Relaxed surfaces of Bi3AsTe3 (P21/m)

Miller indices refer to the conventional cell with roughly a = 7.5 Å, b = 4.3 Å, c = 14.4 Å, beta = 100.0°. A slab's termination, or an adsorbate's site, needn't be the most stable one. Unless it was free, the lattice is the bulk crystal's, which may come from another functional.

A (001) slab (2 As, 6 Bi and 6 Te atoms), relaxed in r2SCAN+D4:
14
Lattice="4.3337 0 0 0 7.5961 0 0 0 25.4418" pbc="T T F"
Te 1.083 1.834 7.228
Te 3.25 5.63 7.291
Bi 3.25 3.055 9.004
Bi 1.083 6.933 8.968
As 3.25 0.589 10.942
Te 1.083 4.407 10.967
Bi 1.083 1.64 12.548
Bi 3.25 5.956 12.893
Te 3.25 3.19 14.475
As 1.083 7.007 14.5
Bi 1.083 4.541 16.437
Bi 3.25 0.663 16.473
Te 1.083 1.966 18.151
Te 3.25 5.762 18.213
